Relaxed point defects in GaZn2O2N (P63mc)

Each is one defect in a periodic cell, named by the atoms that it adds and removes. Nearby atoms may have rearranged, and its site needn't be the most stable one. Unless it was free, the lattice is the bulk crystal's, which may come from another functional.

O in place of one Zn atom (Ga18N18O37Zn35, charge -1, atomic moments summing to 0.9 μB), loosely relaxed in r2SCAN+rVV10:
108
Lattice="9.5914 0 0 4.7957 8.3064 0 0 0 15.6509" pbc="T T T"
Ga 6.379 1.852 0.019
Ga 4.785 4.622 0.023
Ga 7.98 4.626 0.022
Ga 11.181 4.623 0.019
Ga 9.578 7.391 0.029
Ga 12.776 7.389 0.019
O 6.372 1.849 1.931
O 3.208 1.867 1.902
O 9.575 1.852 1.887
O 4.789 4.616 1.947
O 7.976 4.628 1.933
O 11.192 4.62 1.931
O 6.379 7.36 1.903
O 12.782 7.377 1.932
O 9.575 7.391 1.956
Zn 1.561 0.942 2.604
Zn 4.766 0.936 2.707
Zn 8.003 0.939 2.675
Zn 3.185 3.685 2.668
Zn 6.397 3.685 2.667
Zn 9.582 3.669 2.674
Zn 4.792 6.471 2.668
Zn 7.965 6.474 2.707
Zn 11.182 6.461 2.682
O 1.939 0.726 4.394
O 7.876 0.865 4.529
O 9.585 3.839 4.523
O 4.822 0.951 4.624
O 3.207 3.7 4.593
O 6.372 3.703 4.591
O 4.794 6.448 4.592
O 7.982 6.423 4.624
O 11.201 6.458 4.603
Zn 3.143 1.849 5.297
Zn 6.451 1.851 5.291
Zn 4.79 4.618 5.309
Zn 8.015 4.562 5.291
Zn 11.154 4.576 5.278
Zn 6.366 7.427 5.298
Zn 9.579 7.391 5.261
Zn 12.807 7.438 5.278
O 9.896 1.669 6.077
N 6.403 1.846 7.316
N 3.198 1.852 7.316
N 4.804 4.606 7.32
N 7.993 4.604 7.315
N 11.207 4.612 7.301
N 6.387 7.373 7.317
N 9.591 7.381 7.293
N 12.797 7.364 7.301
N 9.587 1.846 7.415
Ga 4.801 0.92 7.789
Ga 7.941 0.867 7.834
Ga 3.203 3.694 7.824
Ga 6.4 3.685 7.827
Ga 9.609 3.76 7.833
Ga 4.794 6.448 7.825
Ga 7.997 6.454 7.789
Ga 11.189 6.458 7.781
Ga 1.689 0.866 7.881
O 4.788 0.93 9.745
O 7.985 6.465 9.745
O 11.185 6.465 9.737
O 1.591 0.927 9.793
O 7.996 0.928 9.767
O 3.19 3.697 9.769
O 6.391 3.695 9.77
O 9.589 3.689 9.767
O 4.789 6.465 9.769
Zn 9.586 7.389 10.444
Zn 6.383 1.848 10.463
Zn 3.207 1.859 10.481
Zn 9.581 1.855 10.498
Zn 4.791 4.618 10.469
Zn 7.986 4.626 10.464
Zn 11.188 4.632 10.468
Zn 6.39 7.369 10.481
Zn 12.775 7.379 10.469
O 9.583 1.85 12.414
O 3.195 1.85 12.403
O 6.386 1.85 12.39
O 4.79 4.616 12.396
O 7.984 4.617 12.391
O 11.181 4.623 12.394
O 6.388 7.381 12.403
O 9.587 7.385 12.375
O 12.776 7.385 12.395
Zn 1.598 0.921 13.137
Zn 4.796 0.915 13.139
Zn 7.977 0.921 13.143
Zn 3.19 3.7 13.141
Zn 6.388 3.693 13.146
Zn 9.583 3.703 13.143
Zn 4.783 6.459 13.141
Zn 7.998 6.461 13.139
Zn 11.176 6.467 13.151
N 1.591 0.928 15.116
N 4.787 0.924 15.118
N 7.975 0.927 15.121
N 3.187 3.705 15.12
N 6.381 3.7 15.128
N 9.579 3.708 15.122
N 4.78 6.465 15.12
N 7.987 6.468 15.118
N 11.175 6.47 15.132
Ga 3.193 1.856 15.648
Ga 9.578 1.855 15.628
Ga 6.385 7.383 15.648

O in place of one Ga atom (Ga17N18O37Zn36, charge +1), loosely relaxed in r2SCAN+rVV10:
108
Lattice="9.5914 0 0 4.7957 8.3064 0 0 0 15.6509" pbc="T T T"
Ga 6.382 1.848 0.026
Ga 3.204 1.851 0.03
Ga 4.795 4.628 0.021
Ga 11.323 4.656 0.047
Ga 6.357 7.418 0.023
Ga 9.587 7.39 0.021
Ga 12.822 7.405 0.025
Ga 7.848 4.664 0.051
O 3.206 1.839 1.944
O 6.389 1.838 1.941
O 4.799 4.609 1.944
O 8.008 4.604 1.925
O 11.18 4.602 1.926
O 6.403 7.379 1.938
O 9.595 7.371 1.941
O 12.785 7.373 1.94
O 9.594 1.853 2.124
Zn 1.587 0.929 2.666
Zn 4.798 0.909 2.673
Zn 8.01 0.928 2.663
Zn 3.205 3.674 2.676
Zn 6.393 3.671 2.675
Zn 9.594 3.665 2.701
Zn 4.801 6.464 2.672
Zn 7.997 6.465 2.674
Zn 11.192 6.461 2.675
O 1.609 0.918 4.605
O 4.795 0.92 4.593
O 7.981 0.917 4.602
O 3.196 3.695 4.591
O 6.394 3.695 4.59
O 9.59 3.713 4.621
O 4.796 6.459 4.591
O 7.992 6.458 4.589
O 11.189 6.458 4.591
Zn 3.198 1.847 5.333
Zn 6.391 1.847 5.332
Zn 9.589 1.847 5.32
Zn 4.794 4.617 5.335
Zn 7.986 4.621 5.342
Zn 11.194 4.62 5.343
Zn 6.393 7.384 5.333
Zn 9.59 7.383 5.335
Zn 12.787 7.383 5.331
N 3.2 1.842 7.324
N 6.397 1.843 7.322
N 9.593 1.844 7.323
N 4.797 4.611 7.325
N 7.992 4.61 7.332
N 11.194 4.611 7.333
N 6.399 7.375 7.323
N 9.594 7.378 7.325
N 12.788 7.373 7.322
Ga 1.602 0.916 7.827
Ga 4.799 0.919 7.834
Ga 7.993 0.915 7.825
Ga 3.2 3.687 7.84
Ga 6.393 3.688 7.84
Ga 9.593 3.691 7.839
Ga 4.798 6.457 7.838
Ga 7.996 6.457 7.844
Ga 11.189 6.457 7.845
O 1.602 0.919 9.768
O 4.793 0.919 9.771
O 7.982 0.918 9.766
O 3.193 3.698 9.783
O 6.393 3.697 9.783
O 9.589 3.701 9.794
O 4.795 6.462 9.776
O 7.992 6.462 9.787
O 11.184 6.461 9.788
Zn 9.586 1.832 10.408
Zn 3.198 1.846 10.455
Zn 6.387 1.845 10.454
Zn 4.793 4.621 10.47
Zn 7.981 4.623 10.472
Zn 11.197 4.624 10.474
Zn 6.39 7.386 10.468
Zn 9.589 7.391 10.478
Zn 12.788 7.385 10.463
O 3.197 1.84 12.389
O 6.391 1.838 12.388
O 9.585 1.815 12.359
O 4.794 4.617 12.408
O 7.992 4.607 12.436
O 11.184 4.604 12.438
O 6.39 7.38 12.403
O 9.59 7.377 12.415
O 12.789 7.373 12.398
Zn 9.587 3.646 12.933
Zn 1.587 0.928 13.106
Zn 4.794 0.922 13.125
Zn 7.999 0.918 13.107
Zn 3.217 3.669 13.113
Zn 6.372 3.667 13.109
Zn 4.795 6.461 13.13
Zn 7.985 6.477 13.123
Zn 11.195 6.475 13.121
N 1.681 0.917 15.046
N 7.891 0.89 15.045
N 4.789 0.913 15.123
N 9.578 3.463 15.116
N 3.219 3.682 15.113
N 6.369 3.679 15.11
N 4.795 6.458 15.129
N 7.996 6.459 15.126
N 11.177 6.453 15.125
O 9.594 2.286 15.557

O in place of one Ga atom (Ga17N18O37Zn36, charge -1), loosely relaxed in r2SCAN+rVV10:
108
Lattice="9.5914 0 0 4.7957 8.3064 0 0 0 15.6509" pbc="T T T"
Ga 3.205 1.834 0.027
Ga 6.388 1.844 0.032
Ga 4.787 4.624 0.027
Ga 7.963 4.587 0.042
Ga 11.198 4.577 0.028
Ga 6.394 7.397 0.019
Ga 9.59 7.373 0.014
Ga 12.802 7.405 0.02
O 11.186 4.594 1.946
O 3.229 1.841 1.961
O 6.373 1.84 1.964
O 4.793 4.609 1.964
O 7.991 4.596 1.958
O 6.41 7.344 1.953
O 9.594 7.361 1.956
O 12.776 7.352 1.952
O 9.596 1.823 2.357
Zn 1.607 0.907 2.615
Zn 7.994 0.911 2.632
Zn 4.799 0.896 2.67
Zn 3.194 3.671 2.667
Zn 6.392 3.673 2.669
Zn 9.591 3.659 2.667
Zn 7.998 6.44 2.667
Zn 11.189 6.436 2.663
Zn 4.797 6.466 2.661
O 1.649 0.893 4.607
O 4.795 0.915 4.6
O 7.941 0.894 4.617
O 3.199 3.695 4.598
O 6.386 3.695 4.6
O 9.589 3.744 4.633
O 4.793 6.457 4.595
O 7.995 6.455 4.597
O 11.186 6.455 4.593
Zn 9.593 1.835 5.192
Zn 3.199 1.845 5.323
Zn 6.387 1.846 5.326
Zn 4.791 4.62 5.327
Zn 7.984 4.618 5.332
Zn 11.193 4.619 5.332
Zn 6.395 7.381 5.322
Zn 9.59 7.38 5.323
Zn 12.783 7.38 5.324
N 3.205 1.848 7.32
N 6.389 1.848 7.323
N 9.593 1.844 7.254
N 4.797 4.614 7.321
N 7.986 4.618 7.327
N 11.198 4.618 7.327
N 6.394 7.374 7.319
N 9.593 7.381 7.319
N 12.791 7.375 7.321
Ga 1.593 0.925 7.793
Ga 4.797 0.92 7.841
Ga 8 0.925 7.795
Ga 3.201 3.691 7.839
Ga 6.391 3.691 7.841
Ga 9.591 3.683 7.793
Ga 4.797 6.458 7.844
Ga 7.993 6.463 7.842
Ga 11.192 6.463 7.844
O 1.599 0.929 9.736
O 7.987 0.93 9.739
O 9.589 3.7 9.741
O 4.793 0.924 9.774
O 3.204 3.697 9.772
O 6.381 3.698 9.774
O 4.794 6.466 9.778
O 7.993 6.478 9.775
O 11.187 6.478 9.778
Zn 9.589 1.847 10.432
Zn 7.987 4.623 10.448
Zn 11.19 4.622 10.45
Zn 3.189 1.847 10.474
Zn 6.395 1.849 10.476
Zn 4.792 4.625 10.5
Zn 6.391 7.404 10.482
Zn 9.589 7.394 10.5
Zn 12.789 7.404 10.484
O 9.593 1.853 12.349
O 3.2 1.851 12.393
O 6.391 1.853 12.396
O 4.793 4.62 12.426
O 7.967 4.634 12.376
O 11.21 4.632 12.379
O 6.387 7.392 12.402
O 9.592 7.382 12.425
O 12.797 7.394 12.406
Zn 9.587 3.706 13.03
Zn 4.795 0.932 13.161
Zn 1.566 0.951 13.175
Zn 8.027 0.954 13.164
Zn 3.194 3.68 13.15
Zn 6.396 3.685 13.153
Zn 4.799 6.473 13.16
Zn 7.976 6.472 13.157
Zn 11.208 6.471 13.154
N 9.555 3.616 15.022
N 1.753 0.862 15.084
N 4.804 0.908 15.147
N 7.86 0.888 15.083
N 3.201 3.681 15.144
N 6.374 3.687 15.146
N 8.009 6.413 15.146
N 11.18 6.42 15.144
N 4.797 6.46 15.15
O 9.572 2.242 15.265

O in place of one Ga atom (Ga17N18O37Zn36, charge -3), loosely relaxed in r2SCAN+rVV10:
108
Lattice="9.5914 0 0 4.7957 8.3064 0 0 0 15.6509" pbc="T T T"
Ga 4.783 4.623 0.012
Ga 7.948 4.665 0.021
Ga 11.227 4.678 0.033
O 9.682 2.856 0.57
O 6.411 7.352 1.933
O 9.589 7.402 1.944
O 12.782 7.369 1.94
O 3.201 1.86 1.955
O 6.383 1.86 1.952
O 4.794 4.613 1.96
O 7.952 4.656 1.952
O 11.243 4.686 1.966
Zn 9.602 3.563 2.432
Zn 1.658 0.873 2.643
Zn 4.793 0.941 2.619
Zn 7.94 0.896 2.635
Zn 3.18 3.693 2.642
Zn 6.407 3.693 2.641
Zn 4.797 6.48 2.613
Zn 8.008 6.463 2.647
Zn 11.182 6.488 2.657
O 9.6 1.698 2.881
O 9.59 3.792 4.544
O 4.794 0.919 4.567
O 3.208 3.694 4.591
O 6.379 3.697 4.589
O 4.796 6.451 4.571
O 8.002 6.452 4.588
O 11.183 6.458 4.597
O 1.74 0.841 4.676
O 7.849 0.85 4.668
Zn 9.592 1.83 4.998
Zn 3.233 1.859 5.326
Zn 6.353 1.86 5.324
Zn 4.793 4.62 5.305
Zn 8.009 4.601 5.28
Zn 11.171 4.603 5.279
Zn 6.402 7.34 5.319
Zn 9.589 7.39 5.29
Zn 12.784 7.35 5.315
N 9.594 1.828 7.171
N 3.212 1.844 7.327
N 6.383 1.845 7.325
N 4.798 4.601 7.309
N 7.991 4.601 7.295
N 11.195 4.602 7.293
N 6.399 7.35 7.322
N 9.594 7.372 7.3
N 12.79 7.353 7.318
Ga 1.587 0.915 7.739
Ga 8.007 0.917 7.741
Ga 4.798 0.908 7.834
Ga 3.194 3.688 7.832
Ga 6.399 3.688 7.834
Ga 9.594 3.653 7.756
Ga 4.797 6.443 7.832
Ga 8.003 6.438 7.83
Ga 11.186 6.44 7.828
O 1.592 0.909 9.691
O 7.988 0.91 9.693
O 9.589 3.676 9.705
O 4.793 0.905 9.759
O 3.188 3.7 9.763
O 6.396 3.701 9.767
O 4.791 6.44 9.757
O 8.005 6.437 9.762
O 11.174 6.439 9.761
Zn 3.175 1.834 10.445
Zn 9.585 1.832 10.413
Zn 6.394 7.384 10.444
Zn 12.781 7.386 10.45
Zn 6.405 1.836 10.453
Zn 4.789 4.606 10.505
Zn 8.017 4.591 10.507
Zn 11.16 4.594 10.505
Zn 9.589 7.376 10.499
O 9.59 1.77 12.31
O 3.202 1.839 12.351
O 6.382 1.839 12.358
O 4.789 4.587 12.418
O 8.03 4.559 12.423
O 11.147 4.564 12.42
O 6.398 7.32 12.35
O 12.781 7.331 12.357
O 9.59 7.378 12.41
Zn 1.593 0.882 13.166
Zn 4.791 0.933 13.173
Zn 8.005 0.895 13.179
Zn 3.175 3.654 13.166
Zn 6.407 3.658 13.166
Zn 7.993 6.427 13.161
Zn 11.189 6.429 13.165
Zn 4.793 6.452 13.159
Zn 9.593 3.486 13.267
N 1.668 0.875 15.051
N 7.902 0.9 15.062
N 3.191 3.706 15.146
N 6.376 3.711 15.146
N 4.786 6.458 15.138
N 7.992 6.482 15.132
N 11.19 6.5 15.14
N 4.78 0.973 15.152
N 9.59 3.867 15.182
Ga 3.112 1.837 15.64
Ga 6.438 1.84 15.633
Ga 6.381 7.445 15.617
Ga 9.586 7.426 15.633
Ga 12.8 7.466 15.627

O in place of one Ga atom (Ga17N18O37Zn36, charge -2, atomic moments summing to 0.8 μB), loosely relaxed in r2SCAN+rVV10:
108
Lattice="9.5914 0 0 4.7957 8.3064 0 0 0 15.6509" pbc="T T T"
Ga 6.43 1.879 0.017
Ga 4.781 4.632 0.016
Ga 7.914 4.722 0.021
Ga 11.226 4.67 0.006
Ga 12.812 7.431 0.012
O 9.486 2.757 0.384
O 3.214 1.852 1.95
O 7.963 4.644 1.938
O 11.183 4.598 1.926
O 6.414 7.331 1.937
O 12.758 7.32 1.949
O 9.597 7.389 1.938
O 6.392 1.859 1.96
O 4.788 4.606 1.958
Zn 9.556 3.508 2.399
Zn 4.801 0.927 2.639
Zn 4.8 6.469 2.641
Zn 7.919 0.846 2.671
Zn 1.679 0.853 2.658
Zn 3.177 3.685 2.653
Zn 6.404 3.697 2.661
Zn 11.155 6.413 2.658
Zn 8.017 6.453 2.666
O 9.594 1.66 2.79
O 9.584 3.763 4.514
O 4.798 0.91 4.575
O 3.205 3.687 4.589
O 6.379 3.691 4.595
O 4.794 6.446 4.583
O 8.003 6.446 4.594
O 11.177 6.437 4.586
O 1.732 0.839 4.663
O 7.859 0.839 4.668
Zn 9.592 1.821 5.004
Zn 3.232 1.85 5.333
Zn 6.358 1.855 5.335
Zn 4.79 4.612 5.32
Zn 8.018 4.589 5.284
Zn 11.156 4.581 5.282
Zn 6.403 7.335 5.331
Zn 12.772 7.332 5.329
Zn 9.593 7.38 5.305
N 9.594 1.826 7.175
N 3.212 1.838 7.33
N 6.388 1.838 7.33
N 4.798 4.598 7.319
N 7.993 4.597 7.296
N 11.194 4.597 7.294
N 6.4 7.349 7.329
N 9.596 7.37 7.308
N 12.787 7.351 7.326
Ga 1.585 0.914 7.751
Ga 4.801 0.907 7.84
Ga 8.01 0.914 7.755
Ga 9.592 3.649 7.766
Ga 3.195 3.682 7.834
Ga 6.4 3.681 7.835
Ga 4.796 6.443 7.836
Ga 8.004 6.436 7.831
Ga 11.186 6.436 7.834
O 1.591 0.917 9.706
O 7.996 0.916 9.712
O 9.591 3.676 9.719
O 4.799 0.911 9.77
O 3.19 3.699 9.769
O 6.397 3.698 9.773
O 4.79 6.444 9.766
O 8.005 6.442 9.767
O 11.181 6.444 9.772
Zn 3.18 1.834 10.445
Zn 9.589 1.833 10.429
Zn 6.394 7.388 10.44
Zn 6.41 1.836 10.461
Zn 4.791 4.607 10.497
Zn 8.015 4.597 10.494
Zn 11.165 4.597 10.493
Zn 9.59 7.379 10.493
Zn 12.785 7.391 10.457
O 9.607 1.819 12.34
O 3.215 1.852 12.36
O 6.413 1.854 12.38
O 4.799 4.614 12.417
O 8.029 4.598 12.419
O 11.178 4.604 12.417
O 6.396 7.363 12.354
O 9.602 7.398 12.411
O 12.799 7.385 12.379
Zn 7.991 6.469 13.137
Zn 11.206 6.468 13.143
Zn 1.604 0.913 13.17
Zn 4.809 0.949 13.163
Zn 8.04 0.94 13.179
Zn 9.612 3.582 13.193
Zn 3.196 3.671 13.151
Zn 6.41 3.686 13.151
Zn 4.807 6.474 13.155
N 1.689 0.894 15.064
N 7.89 0.891 15.089
N 4.812 0.977 15.145
N 3.193 3.709 15.136
N 6.379 3.727 15.137
N 4.797 6.469 15.141
N 7.993 6.516 15.114
N 11.189 6.497 15.127
N 9.535 3.848 15.151
Ga 3.148 1.841 15.646
Ga 9.588 7.436 15.637
Ga 6.381 7.463 15.638

N in place of one Zn atom (Ga18N19O36Zn35, charge +1), loosely relaxed in r2SCAN+rVV10:
108
Lattice="9.5914 0 0 4.7957 8.3064 0 0 0 15.6509" pbc="T T T"
Ga 3.196 1.843 0.023
Ga 6.394 1.842 0.024
Ga 9.591 1.846 0.024
Ga 4.794 4.615 0.013
Ga 7.994 4.612 0.029
Ga 11.185 4.611 0.029
Ga 6.394 7.382 0.025
Ga 9.59 7.383 0.03
Ga 12.786 7.384 0.026
O 3.202 1.838 1.946
O 6.396 1.837 1.948
O 9.596 1.841 1.944
O 4.796 4.612 1.945
O 6.401 7.378 1.948
O 8.006 4.602 1.956
O 11.18 4.603 1.957
O 9.593 7.376 1.961
O 12.787 7.381 1.952
Zn 3.196 3.682 2.631
Zn 6.398 3.683 2.628
Zn 4.798 6.462 2.633
Zn 1.584 0.928 2.681
Zn 4.799 0.916 2.667
Zn 8.019 0.932 2.683
Zn 9.593 3.65 2.717
Zn 7.994 6.447 2.666
Zn 11.194 6.449 2.666
O 1.746 0.843 4.562
O 4.799 0.933 4.602
O 7.856 0.855 4.567
O 3.212 3.703 4.575
O 6.375 3.704 4.573
O 9.587 3.817 4.601
O 4.795 6.45 4.576
O 7.989 6.449 4.603
O 11.194 6.453 4.603
Zn 3.19 1.864 5.257
Zn 6.399 1.868 5.258
Zn 4.792 4.624 5.279
Zn 7.974 4.6 5.262
Zn 11.2 4.6 5.259
Zn 6.38 7.389 5.255
Zn 9.589 7.389 5.258
Zn 12.802 7.393 5.253
N 9.591 1.846 5.752
N 9.572 1.882 6.918
N 3.211 1.878 7.288
N 6.382 1.879 7.289
N 4.795 4.618 7.3
N 7.964 4.617 7.29
N 11.218 4.618 7.286
N 6.377 7.362 7.285
N 9.59 7.388 7.289
N 12.806 7.363 7.282
Ga 4.798 0.924 7.81
Ga 3.212 3.71 7.844
Ga 6.377 3.709 7.847
Ga 4.793 6.443 7.842
Ga 7.995 6.465 7.806
Ga 11.188 6.467 7.798
Ga 1.841 0.786 7.885
Ga 7.761 0.791 7.875
Ga 9.592 3.957 7.869
O 1.574 0.942 9.725
O 4.794 0.941 9.742
O 8.014 0.941 9.72
O 9.589 3.673 9.717
O 7.989 6.473 9.739
O 11.184 6.472 9.735
O 3.189 3.704 9.764
O 6.398 3.703 9.766
O 4.789 6.471 9.763
Zn 3.205 1.875 10.501
Zn 6.383 1.87 10.501
Zn 9.588 1.859 10.509
Zn 4.793 4.625 10.498
Zn 7.98 4.64 10.5
Zn 11.197 4.642 10.499
Zn 6.385 7.371 10.501
Zn 9.588 7.404 10.486
Zn 12.78 7.372 10.5
O 3.196 1.832 12.403
O 6.399 1.832 12.403
O 9.593 1.834 12.403
O 4.797 4.604 12.408
O 7.999 4.603 12.403
O 11.187 4.603 12.402
O 6.398 7.374 12.404
O 9.594 7.371 12.398
O 12.786 7.374 12.403
Zn 1.603 0.906 13.17
Zn 4.799 0.903 13.165
Zn 7.995 0.906 13.17
Zn 3.199 3.677 13.165
Zn 6.398 3.678 13.166
Zn 9.595 3.678 13.17
Zn 4.799 6.448 13.165
Zn 8 6.448 13.168
Zn 11.189 6.446 13.169
N 1.596 0.921 15.142
N 4.794 0.92 15.141
N 7.993 0.922 15.142
N 3.194 3.691 15.142
N 6.394 3.69 15.144
N 9.589 3.69 15.14
N 4.793 6.463 15.141
N 7.993 6.458 15.145
N 11.187 6.458 15.146

N in place of one Zn atom (Ga18N19O36Zn35, charge -1), loosely relaxed in r2SCAN+rVV10:
108
Lattice="9.5914 0 0 4.7957 8.3064 0 0 0 15.6509" pbc="T T T"
Ga 3.199 1.85 0.018
Ga 6.389 1.852 0.015
Ga 9.59 1.852 0.007
Ga 4.794 4.617 0.018
Ga 7.992 4.618 0.025
Ga 11.188 4.619 0.027
Ga 6.394 7.386 0.02
Ga 9.59 7.386 0.027
Ga 12.787 7.385 0.019
O 3.214 1.855 1.929
O 6.386 1.859 1.923
O 9.599 1.855 1.918
O 4.799 4.618 1.943
O 7.988 4.62 1.936
O 11.199 4.621 1.938
O 6.396 7.384 1.932
O 12.798 7.379 1.929
O 9.596 7.389 1.953
Zn 1.587 0.942 2.677
Zn 4.808 0.932 2.697
Zn 8.023 0.942 2.666
Zn 3.196 3.687 2.667
Zn 6.404 3.687 2.668
Zn 9.594 3.664 2.715
Zn 4.802 6.469 2.668
Zn 7.993 6.462 2.689
Zn 11.203 6.465 2.693
O 1.824 0.872 4.52
O 7.711 0.851 4.489
O 9.585 3.967 4.541
O 4.784 0.971 4.618
O 3.223 3.731 4.592
O 6.361 3.732 4.593
O 4.795 6.48 4.594
O 7.956 6.508 4.609
O 11.222 6.506 4.611
Zn 3.182 1.896 5.328
Zn 6.394 1.894 5.329
Zn 7.982 4.64 5.277
Zn 11.19 4.64 5.274
Zn 4.791 4.66 5.327
Zn 9.59 7.411 5.265
Zn 6.345 7.482 5.322
Zn 12.84 7.492 5.323
N 9.578 1.405 5.923
N 9.592 1.821 7.138
N 3.178 1.838 7.348
N 6.414 1.836 7.348
N 4.796 4.596 7.332
N 7.97 4.614 7.302
N 11.216 4.617 7.296
N 6.391 7.345 7.337
N 12.79 7.346 7.34
N 9.59 7.385 7.304
Ga 9.595 3.739 7.701
Ga 4.795 0.918 7.83
Ga 3.196 3.687 7.841
Ga 6.395 3.685 7.843
Ga 4.794 6.437 7.844
Ga 8.002 6.449 7.811
Ga 11.18 6.451 7.804
Ga 1.658 0.831 7.893
Ga 7.937 0.832 7.896
O 9.589 3.628 9.669
O 1.594 0.912 9.804
O 4.788 0.915 9.776
O 7.982 0.909 9.809
O 3.193 3.69 9.781
O 6.391 3.687 9.784
O 7.997 6.448 9.763
O 11.172 6.447 9.758
O 4.791 6.454 9.788
Zn 8.02 4.592 10.438
Zn 11.156 4.593 10.437
Zn 6.374 1.845 10.493
Zn 9.581 1.838 10.5
Zn 3.202 1.85 10.491
Zn 4.791 4.609 10.489
Zn 6.399 7.35 10.495
Zn 12.768 7.348 10.492
Zn 9.585 7.377 10.483
O 3.198 1.842 12.415
O 6.391 1.841 12.416
O 9.591 1.843 12.417
O 4.794 4.61 12.413
O 8.002 4.605 12.372
O 11.181 4.605 12.372
O 6.396 7.373 12.416
O 9.59 7.373 12.409
O 12.785 7.372 12.415
Zn 3.189 3.692 13.148
Zn 6.404 3.692 13.144
Zn 1.604 0.912 13.155
Zn 4.795 0.908 13.158
Zn 7.99 0.911 13.153
Zn 9.593 3.692 13.152
Zn 7.996 6.44 13.154
Zn 11.188 6.439 13.153
Zn 4.796 6.451 13.159
N 1.598 0.927 15.134
N 4.794 0.923 15.134
N 7.989 0.926 15.133
N 3.193 3.698 15.129
N 6.394 3.7 15.125
N 9.59 3.7 15.128
N 4.795 6.463 15.136
N 7.993 6.463 15.134
N 11.185 6.464 15.133

N in place of one Zn atom (Ga18N19O36Zn35, charge -3), loosely relaxed in r2SCAN+rVV10:
108
Lattice="9.5914 0 0 4.7957 8.3064 0 0 0 15.6509" pbc="T T T"
Ga 7.99 4.677 0.004
Ga 9.601 7.422 0.006
O 3.211 1.862 1.914
O 6.413 1.861 1.91
O 9.607 1.869 1.893
O 4.813 4.639 1.917
O 7.99 4.646 1.946
O 11.22 4.647 1.932
O 6.402 7.412 1.911
O 9.6 7.399 1.941
O 12.811 7.42 1.9
Zn 1.61 0.949 2.625
Zn 4.811 0.943 2.633
Zn 8.019 0.953 2.625
Zn 3.222 3.706 2.625
Zn 6.399 3.704 2.632
Zn 9.61 3.719 2.608
Zn 4.811 6.483 2.624
Zn 7.994 6.493 2.648
Zn 11.216 6.495 2.624
O 1.61 0.9 4.544
O 7.994 0.899 4.54
O 3.209 3.659 4.542
O 6.373 3.67 4.547
O 9.584 3.675 4.529
O 4.803 6.428 4.543
O 11.18 6.443 4.537
O 4.797 0.883 4.552
O 7.99 6.454 4.563
Zn 3.21 1.822 5.335
Zn 6.388 1.826 5.31
Zn 9.599 1.831 5.304
Zn 4.782 4.591 5.347
Zn 7.977 4.599 5.3
Zn 11.197 4.594 5.296
Zn 12.783 7.349 5.302
Zn 6.388 7.368 5.339
Zn 9.594 7.352 5.357
N 11.197 4.547 7.245
N 3.212 1.785 7.295
N 6.39 1.797 7.266
N 9.592 1.794 7.257
N 4.78 4.551 7.324
N 7.961 4.568 7.254
N 6.387 7.325 7.3
N 9.587 7.31 7.329
N 12.782 7.3 7.251
Ga 7.998 0.852 7.829
Ga 9.578 3.645 7.831
Ga 4.782 6.409 7.85
Ga 1.589 0.879 7.878
Ga 4.814 0.862 7.88
Ga 3.166 3.627 7.879
Ga 6.393 3.631 7.856
Ga 7.977 6.39 7.902
Ga 11.198 6.366 7.916
O 7.85 0.731 9.631
O 9.541 3.961 9.613
O 1.726 0.837 9.714
O 4.858 0.851 9.79
O 3.165 3.575 9.8
O 6.356 3.654 9.783
O 4.79 6.39 9.775
O 7.932 6.407 9.819
O 11.217 6.386 9.778
Zn 9.629 7.241 10.434
Zn 3.243 1.691 10.507
Zn 6.556 1.792 10.497
Zn 4.72 4.549 10.481
Zn 12.759 7.339 10.477
Zn 6.335 7.413 10.479
Zn 8.005 4.477 10.558
Zn 10.973 3.654 10.79
O 8.745 2.055 11.721
N 10.115 2.36 12.098
O 3.275 1.896 12.447
O 6.245 1.886 12.424
O 4.853 4.665 12.421
O 6.393 7.449 12.434
O 9.589 7.411 12.401
O 12.831 7.448 12.433
O 8.009 4.716 12.495
O 11.338 4.782 12.463
Zn 1.543 1.041 13.019
Zn 7.933 1.005 13.058
Zn 3.244 3.743 13.116
Zn 6.444 3.701 13.099
Zn 4.81 6.503 13.106
Zn 7.984 6.548 13.124
Zn 11.219 6.564 13.104
Zn 4.769 0.909 13.157
Zn 9.684 3.88 13.203
N 1.61 0.972 15.092
N 8.012 0.983 15.072
N 3.217 3.739 15.142
N 6.411 3.74 15.131
N 4.809 6.504 15.125
N 8 6.519 15.144
N 11.202 6.525 15.14
N 4.808 0.957 15.164
N 9.599 3.777 15.192
Ga 3.201 1.888 15.614
Ga 6.411 1.893 15.615
Ga 9.614 1.907 15.588
Ga 4.814 4.66 15.626
Ga 11.221 4.677 15.639
Ga 6.4 7.445 15.612
Ga 12.809 7.443 15.602
